Relaxed structures: WGe2 on InAs(110)

The contact is strained to fit the semiconductor's face, in one or more orientations, and the learned potential PET-MAD chose the terminations. DFT then relaxed each cell, with the semiconductor's middle held.

A periodic cell with two interfaces (As52Ge68In52W28), relaxed in r2SCAN:
200
Lattice="-8.6379 0 0 -4.319 -12.2159 0 2.896 -3.5053 43.1975" pbc="T T T"
In -8.638 -12.216 1.08
In -4.319 -12.216 1.08
As -10.797 -10.689 1.08
As -6.478 -10.689 1.08
In -8.638 -6.108 1.08
In -4.319 -6.108 1.08
As -6.478 -4.581 1.08
As -2.16 -4.581 1.08
In -10.797 -9.162 3.239
In -6.478 -9.162 3.239
As -8.638 -7.635 3.239
As -4.319 -7.635 3.239
In -6.478 -3.054 3.239
In -2.16 -3.054 3.239
As -8.638 -1.527 3.239
As -4.319 -1.527 3.239
In -8.638 -12.216 5.399
In -4.319 -12.216 5.399
As -10.797 -10.689 5.399
As -6.478 -10.689 5.399
In -8.638 -6.108 5.399
In -4.319 -6.108 5.399
As -6.478 -4.581 5.399
As -2.159 -4.581 5.399
In -6.505 -9.15 7.544
As -4.316 -7.666 7.516
In -10.781 -9.167 7.562
As -8.649 -7.604 7.595
In -2.151 -3.052 7.563
In -6.485 -3.048 7.55
As -4.318 -1.533 7.571
As -0.002 -1.512 7.562
In -4.287 -6.108 9.63
In -8.641 -12.232 9.743
In -4.36 -12.177 9.716
As -10.795 -10.707 9.721
As -6.523 -10.664 9.7
As -6.451 -4.608 9.681
As -2.159 -4.561 9.741
In -8.638 -6.102 9.799
As -4.287 -7.72 11.709
In -6.419 -3.021 11.78
As -0.011 -1.645 11.755
In -10.734 -9.161 11.858
In -6.498 -9.127 11.859
In -2.266 -3.042 11.92
As -8.63 -7.557 12.034
As -4.344 -1.42 11.997
As -6.246 -10.91 13.774
In -4.495 -6.179 13.774
As -6.588 -4.591 13.879
In -4.125 -12.566 14.018
As -10.728 -10.6 14.139
As -2.395 -4.555 14.082
In -8.534 -12.162 14.267
In -8.859 -6.075 14.334
Ge -1.518 -8.476 15.537
Ge -5.695 -9.864 15.91
Ge -5.753 -7.406 15.861
Ge -5.594 -3.717 15.937
Ge -6.735 -1.53 16.071
Ge -3.16 -3.787 16.361
Ge -3.278 -10.499 16.557
Ge -5.241 -12.4 16.741
Ge -3.496 -7.13 16.8
Ge -0.306 -2.876 16.803
Ge -8.41 -12.449 16.926
Ge -8.368 -8.935 17.104
Ge -8.57 -5.567 17.072
W -11.032 -12.376 18.219
W -6.768 -10.657 18.227
W -6.826 -3.674 18.201
W -2.376 -1.948 18.166
W -2.337 -8.884 18.311
W -6.786 -7.129 18.259
W -2.346 -5.419 18.312
Ge -4.911 -5.36 18.809
Ge -4.91 -2.018 18.773
Ge -4.895 -8.913 18.905
Ge -9.227 -10.692 18.999
Ge -9.222 -7.175 19.122
Ge -4.868 -12.39 19.215
Ge -0.594 -3.677 19.232
Ge -7.407 -12.438 20.102
Ge -3.055 -10.606 20.133
Ge -7.347 -8.91 20.15
Ge -3.112 -7.142 20.134
Ge -3.132 -3.661 20.088
Ge -7.317 -1.923 20.099
Ge -7.325 -5.415 20.15
W -9.907 -12.398 21.172
W -5.574 -10.661 21.164
W -1.241 -8.9 21.209
W -5.574 -7.168 21.175
W -1.265 -5.406 21.211
W -5.577 -3.691 21.198
W -1.258 -1.927 21.164
Ge -3.789 -1.935 22.138
Ge -3.775 -12.406 22.184
Ge -8.094 -10.651 22.152
Ge -3.796 -8.904 22.165
Ge -8.104 -7.148 22.182
Ge -3.792 -5.415 22.159
Ge 0.534 -3.678 22.185
Ge -6.217 -12.397 23.176
Ge -1.896 -10.656 23.154
Ge -6.216 -8.893 23.187
Ge -1.911 -7.161 23.164
Ge -6.217 -5.406 23.191
Ge -1.904 -3.674 23.19
Ge -6.22 -1.94 23.161
W -4.431 -14.142 24.139
W -8.757 -12.412 24.101
W -8.741 -8.907 24.132
W -4.44 -10.654 24.158
W -4.427 -7.153 24.157
W -0.119 -5.42 24.183
W -4.433 -3.671 24.163
Ge -6.927 -14.129 25.189
Ge -2.653 -12.397 25.18
Ge -6.903 -10.651 25.203
Ge -2.683 -8.89 25.191
Ge -6.886 -7.168 25.242
Ge -2.642 -5.372 25.21
Ge -6.965 -3.706 25.228
Ge -9.416 -14.159 26.232
Ge -9.424 -10.662 26.225
Ge -0.749 -7.183 26.182
Ge -5.119 -12.404 26.42
Ge -0.778 -3.597 26.449
Ge -5.091 -8.874 26.525
Ge -5.102 -5.513 26.456
W -7.679 -12.402 27.016
W -7.661 -8.921 27.044
W -3.22 -14.106 27.067
W -3.223 -10.634 27.071
W -3.177 -7.128 27.148
W -3.31 -3.683 27.117
W -7.627 -5.425 27.176
Ge -10.253 -12.405 28.211
Ge -1.472 -8.979 28.186
Ge -1.397 -5.568 28.179
Ge -5.941 -3.581 28.327
Ge -6.594 -14.106 28.635
Ge -6.586 -10.708 28.586
Ge -6.825 -7.44 29
Ge -4.312 -13.519 29.365
Ge -4.305 -11.054 29.434
Ge -4.382 -7.222 29.384
Ge -3.489 -4.843 29.42
Ge 0.894 -5.066 29.716
Ge -8.484 -12.059 29.82
In -1.15 -9.686 30.956
As -7.907 -14.122 31.207
In -5.832 -3.38 31.181
As -7.628 -8.137 31.286
In -1.459 -3.967 31.28
As -3.414 -8.125 31.434
In -5.467 -9.765 31.525
As -3.818 -14.363 31.585
As -1.437 -11.06 33.332
In 0.86 -6.563 33.43
As -5.686 -4.954 33.381
In -7.996 -12.7 33.485
In -3.588 -12.603 33.522
As -5.811 -11.225 33.636
In -3.596 -6.557 33.552
As -1.387 -5.16 33.605
As -7.897 -14.214 35.643
As -3.533 -14.186 35.647
In -1.418 -9.636 35.591
As -7.913 -8.067 35.619
In -5.723 -3.532 35.622
In -1.381 -3.479 35.645
In -5.779 -9.588 35.687
As -3.596 -8.121 35.667
In -7.901 -12.667 37.799
In -3.582 -12.667 37.799
As -5.742 -11.14 37.799
As -1.423 -11.14 37.799
In -3.582 -6.559 37.799
In 0.736 -6.559 37.799
As -5.742 -5.032 37.799
As -1.423 -5.032 37.799
As -7.901 -14.194 39.958
As -3.582 -14.194 39.958
In -5.742 -9.613 39.958
In -1.423 -9.613 39.958
As -3.582 -8.086 39.958
As 0.736 -8.086 39.958
In -5.742 -3.505 39.958
In -1.423 -3.505 39.958
In -7.901 -12.667 42.118
In -3.582 -12.667 42.118
As -5.742 -11.14 42.118
As -1.423 -11.14 42.118
In -3.582 -6.559 42.118
In 0.736 -6.559 42.118
As -5.742 -5.032 42.118
As -1.423 -5.032 42.118

A periodic cell with two interfaces (As52Ge68In52W27), relaxed in r2SCAN:
199
Lattice="4.319 6.1079 0 -12.9569 6.1079 0 1.0223 2.1615 43.9818" pbc="T T T"
As -2.16 1.527 1.08
In -8.638 6.108 1.08
In -4.319 6.108 1.08
In 0 6.108 1.08
As -10.797 7.635 1.08
As -6.478 7.635 1.08
As -2.159 7.635 1.08
In -8.638 12.216 1.08
In -2.159 3.054 3.239
As -8.638 4.581 3.239
As -4.319 4.581 3.239
As 0 4.581 3.239
In -10.797 9.162 3.239
In -6.478 9.162 3.239
In -2.159 9.162 3.239
As -8.638 10.689 3.239
As -2.16 1.527 5.399
In -8.638 6.108 5.399
In -4.319 6.108 5.399
In 0 6.108 5.399
As -10.797 7.635 5.399
As -6.478 7.635 5.399
As -2.16 7.635 5.399
In -8.638 12.216 5.399
In -2.173 3.054 7.547
As -0.004 4.561 7.528
In -10.778 9.166 7.544
As -8.66 4.582 7.587
As -4.34 4.582 7.565
In -6.509 9.156 7.576
In -2.188 9.165 7.556
As -8.639 10.725 7.605
In -0.033 6.134 9.639
In -4.395 6.139 9.705
As -10.757 7.642 9.694
As -2.211 7.632 9.712
As 2.146 7.621 9.685
In -8.64 6.059 9.798
As -6.538 7.681 9.781
In -8.615 12.24 9.806
As -0.025 4.473 11.688
In -2.258 3.076 11.812
As -4.446 4.546 11.835
In -10.735 9.192 11.829
In -2.238 8.998 11.996
As -4.366 10.631 12.034
In -6.52 9.061 12.075
As -8.602 10.775 12.063
Ge 0.213 5.917 13.624
Ge -10.784 7.496 13.804
Ge 2.167 7.507 13.811
Ge -2.054 7.105 13.943
Ge -4.363 5.726 14.027
Ge -8.615 12.335 14.021
Ge -8.784 5.961 14.058
Ge -6.562 7.29 14.09
Ge -0.569 9.139 14.965
Ge 0.807 4.817 15.836
Ge -0.974 3.13 15.88
Ge -10.576 8.634 15.972
Ge -8.002 8.588 15.979
Ge -3.085 4.449 16.194
Ge 1.288 7.366 16.2
Ge -5.011 11.328 16.45
Ge -6.258 4.534 16.456
Ge -2.255 7.292 16.485
Ge -5.556 7.882 16.474
Ge -8.537 11.878 16.495
W 2.566 4.444 17.812
W -0.366 8.614 17.759
W -3.733 9.253 17.82
W -6.977 9.991 17.83
W -0.924 5.169 17.858
W -4.269 5.929 17.869
W -7.514 6.528 17.886
W -10.913 6.999 17.925
W 3.09 7.729 17.954
Ge -8.984 8.546 18.94
Ge 0.631 3.074 18.972
Ge 1.082 6.467 18.996
Ge -2.724 3.757 19.052
Ge -6.114 4.498 19.108
Ge -2.249 7.195 19.126
Ge -5.646 7.934 19.146
Ge -5.115 11.268 19.163
Ge -8.522 11.877 19.194
Ge 2.496 4.449 20.523
Ge -0.796 5.118 20.524
Ge -4.161 5.811 20.532
Ge -7.55 6.524 20.545
Ge -0.327 8.522 20.514
Ge -3.694 9.217 20.526
Ge -7.085 9.886 20.55
Ge -10.902 7.228 20.561
Ge 2.996 7.878 20.574
W -6.075 4.452 21.829
W 1.066 6.509 21.819
W -2.303 7.224 21.841
W -5.638 7.859 21.849
W -5.111 11.211 21.844
W 0.611 3.118 21.86
W -2.753 3.791 21.856
W -8.986 8.546 21.858
W -8.48 11.932 21.926
Ge 2.555 4.441 23.169
Ge -0.827 5.095 23.172
Ge -4.184 5.796 23.159
Ge -7.573 6.534 23.168
Ge -10.941 7.221 23.205
Ge 3.065 7.874 23.216
Ge -0.325 8.556 23.166
Ge -3.715 9.221 23.151
Ge -7.107 9.935 23.194
Ge 1.101 6.56 24.546
Ge -2.296 7.176 24.534
Ge -6.115 4.418 24.565
Ge -5.629 7.838 24.574
Ge -5.154 11.239 24.572
Ge -8.986 8.548 24.681
Ge 0.613 3.165 24.773
Ge -2.751 3.797 24.781
Ge -8.485 11.973 24.771
W 2.506 4.572 25.793
W -0.814 5.303 25.819
W -4.239 5.848 25.827
W -7.527 6.419 25.84
W -10.807 7.155 25.861
W 2.984 7.908 25.923
W -0.432 8.479 25.876
W -3.668 9.197 25.917
W -6.994 9.781 25.856
Ge 1.141 6.583 27.208
Ge -2.383 7.099 27.187
Ge -5.563 7.813 27.229
Ge -5.26 11.232 27.203
Ge -1.919 10.609 27.266
Ge -3.759 3.882 27.679
Ge -8.334 7.968 27.707
Ge -8.567 10.671 27.654
Ge -1.12 3.63 27.762
Ge -10.704 9.094 27.771
Ge 4.764 7.407 27.859
Ge -3.935 9.159 28.637
In -5.384 5.276 29.802
As 1.137 6.565 29.76
As -3.101 6.77 29.796
As -7.541 6.947 29.924
In -0.994 5.057 30.005
In -5.335 11.42 29.958
In -9.73 11.096 30.087
As -7.683 12.779 30.169
In 1.046 8.219 31.918
In -3.193 8.309 32.014
As -1.051 9.852 31.991
As -5.369 9.849 32.105
In 1.035 2.203 32.201
As -1.152 3.652 32.198
In -7.517 8.316 32.162
As -9.729 9.723 32.281
In -5.387 5.198 34.227
As -3.268 6.788 34.211
As 1.018 6.764 34.176
In -1.141 5.236 34.302
In 3.187 5.263 34.322
As -7.543 6.732 34.274
In -5.401 11.337 34.282
As -7.581 12.838 34.31
In 1.04 2.17 36.439
As -1.13 3.685 36.435
In -7.585 8.269 36.423
In -3.278 8.269 36.411
In 1.029 8.253 36.39
As -9.756 9.796 36.441
As -5.43 9.802 36.43
As -1.112 9.801 36.407
In -5.456 5.215 38.583
In -1.137 5.215 38.583
In 3.182 5.215 38.583
As -7.616 6.742 38.583
As -3.297 6.742 38.583
As 1.022 6.742 38.583
In -5.456 11.323 38.583
As -7.616 12.85 38.583
In 1.022 2.161 40.743
As -1.137 3.688 40.743
In -7.616 8.269 40.743
In -3.297 8.269 40.743
In 1.022 8.269 40.743
As -9.775 9.796 40.743
As -5.456 9.796 40.743
As -1.137 9.796 40.743
In -5.456 5.215 42.902
In -1.137 5.215 42.902
In 3.182 5.215 42.902
As -7.616 6.742 42.902
As -3.297 6.742 42.902
As 1.022 6.742 42.902
In -5.456 11.323 42.902
As -7.616 12.85 42.902

A periodic cell with two interfaces (As52Ge65In51W27), relaxed in r2SCAN:
195
Lattice="8.6379 6.1079 0 -8.6379 6.1079 0 4.4663 -2.5059 42.9378" pbc="T T T"
As 2.16 1.527 1.08
In -4.319 6.108 1.08
In 0 6.108 1.08
In 4.319 6.108 1.08
In 8.638 6.108 1.08
As -2.159 7.635 1.08
As 2.16 7.635 1.08
As 6.478 7.635 1.08
In -2.159 3.054 3.239
In 2.159 3.054 3.239
As -4.319 4.581 3.239
As 0 4.581 3.239
As 4.319 4.581 3.239
In -2.16 9.162 3.239
In 2.16 9.162 3.239
As 0 10.689 3.239
As 2.16 1.527 5.399
In -4.319 6.108 5.399
In 0 6.108 5.399
In 4.319 6.108 5.399
In 8.638 6.108 5.399
As -2.16 7.635 5.399
As 2.159 7.635 5.399
As 6.478 7.635 5.399
As -4.344 4.567 7.55
As 4.307 4.574 7.54
In -2.162 9.176 7.537
In 2.142 3.042 7.57
In -2.168 3.061 7.56
As -0.001 4.58 7.574
In 2.138 9.151 7.559
As -0.012 10.693 7.557
As -2.144 7.558 9.612
As 2.11 1.515 9.729
In -4.344 6.135 9.677
In 4.31 6.129 9.678
In 8.579 6.14 9.698
As 2.145 7.628 9.722
In 0.012 6.047 9.786
As 6.451 7.689 9.753
As 4.211 4.317 11.62
As 8.506 4.465 11.763
In -2.218 8.956 11.817
In 2.202 9.306 11.757
In -2.128 3.125 11.944
As -4.273 4.689 11.889
In 1.993 2.877 12.023
As 0.044 4.671 12.076
Ge 4.551 5.459 13.728
Ge 5.888 7.516 13.938
Ge 0.223 6.349 14.041
Ge 1.884 1.148 14.088
Ge 8.767 5.383 14.062
Ge -4.354 5.993 14.051
Ge -2.225 7.555 14.073
Ge 2.073 8.234 14.155
Ge 1.022 3.638 15.492
Ge -0.901 1.113 15.603
Ge -3.726 3.004 15.583
Ge 5.844 4.34 15.566
Ge -6.554 4.915 15.595
Ge -1.814 5.558 15.628
Ge 2.99 6.237 15.572
Ge 0.059 8.566 15.616
Ge 3.951 1.844 15.668
W 8.166 4.773 16.816
W -4.245 5.404 16.846
W -2.24 8.067 16.827
W 2.574 8.69 16.834
W 1.544 1.248 16.874
W 0.584 6.067 16.881
W 5.384 6.747 16.941
W -1.342 3.344 16.991
W 3.466 4.012 17.012
Ge -0.864 0.976 18.246
Ge 3.916 1.611 18.23
Ge -3.739 2.993 18.207
Ge 1.062 3.67 18.175
Ge 5.865 4.362 18.218
Ge -6.609 5.038 18.194
Ge -1.817 5.719 18.233
Ge 2.985 6.383 18.232
Ge 0.097 8.391 18.2
Ge 1.54 1.299 19.628
Ge 6.329 1.982 19.619
Ge 3.457 4.011 19.644
Ge 8.26 4.691 19.611
Ge -4.222 5.355 19.616
Ge 0.594 6.043 19.625
Ge 5.371 6.732 19.638
Ge 2.502 8.767 19.604
Ge -1.334 3.341 19.651
W 2.014 -1.091 20.907
W 3.947 1.616 20.923
W -3.749 3.007 20.946
W 2.966 6.408 20.934
W 0.108 8.44 20.907
W -0.873 0.953 20.97
W 1.071 3.67 20.964
W 5.865 4.346 20.967
W -1.822 5.715 20.961
Ge 2.503 8.763 22.248
Ge 1.483 1.331 22.257
Ge 6.345 1.981 22.252
Ge -1.311 3.315 22.299
Ge 3.464 4.013 22.274
Ge 8.221 4.719 22.276
Ge -4.19 5.373 22.263
Ge 0.55 6.008 22.265
Ge 5.424 6.704 22.272
Ge 3.927 1.633 23.634
Ge 10.614 5.036 23.638
Ge 2.982 6.393 23.631
Ge 0.116 8.45 23.636
Ge 4.883 9.095 23.651
Ge -1.797 5.704 23.821
Ge 1.077 3.68 23.852
Ge 5.876 4.362 23.858
Ge 7.755 7.068 23.881
W 1.557 1.232 24.877
W 6.384 1.961 24.905
W 3.495 4.009 24.929
W 0.666 6.123 24.926
W 5.288 6.77 24.922
W 2.489 8.85 24.922
W -1.405 3.349 24.967
W 8.349 4.64 24.966
W -4.345 5.28 24.973
Ge 3.649 1.591 26.24
Ge 3.094 6.548 26.221
Ge 0.006 8.451 26.291
Ge 4.942 9.035 26.328
Ge 10.545 5.12 26.396
Ge -2.738 6.221 26.632
Ge 0.192 2.317 26.77
Ge 5.389 3.5 26.808
Ge 6.715 5.638 26.779
Ge -0.436 4.872 26.888
Ge 2.049 4.368 27.041
In 2.247 0.098 28.84
As 0.229 8.161 28.792
As 4.693 8.241 28.849
As 4.355 1.982 28.86
In 2.445 6.646 28.883
Ge 6.604 6.654 29.015
As 0.091 1.741 29.135
In -1.932 6.68 29.109
In 0.182 3.629 31.027
In 4.398 3.594 30.997
In 8.782 3.623 30.951
As 6.579 5.149 30.987
In -4.093 3.536 31.092
As 2.314 5.184 31.076
As 2.37 -1.095 31.161
As -1.989 5.101 31.167
In 2.329 0.548 33.237
As 0.17 2.072 33.19
As 4.476 2.09 33.193
As 8.769 2.121 33.167
In 6.652 6.638 33.21
In 2.282 6.683 33.246
As 4.487 8.142 33.249
In 6.64 0.574 33.276
As 2.316 -0.983 35.387
In -4.163 3.6 35.383
In 0.154 3.583 35.37
In 4.465 3.604 35.371
In 8.792 3.599 35.371
As -2.001 5.12 35.395
As 2.299 5.13 35.381
As 6.634 5.122 35.373
In 2.307 0.548 37.539
In 6.626 0.548 37.539
As 0.147 2.075 37.539
As 4.466 2.075 37.539
As 8.785 2.075 37.539
In 2.307 6.656 37.539
In 6.626 6.656 37.539
As 4.466 8.183 37.539
As 2.307 -0.979 39.699
In -4.172 3.602 39.699
In 0.147 3.602 39.699
In 4.466 3.602 39.699
In 8.785 3.602 39.699
As -2.012 5.129 39.699
As 2.307 5.129 39.699
As 6.626 5.129 39.699
In 2.307 0.548 41.858
In 6.626 0.548 41.858
As 0.147 2.075 41.858
As 4.466 2.075 41.858
As 8.785 2.075 41.858
In 2.307 6.656 41.858
In 6.626 6.656 41.858
As 4.466 8.183 41.858
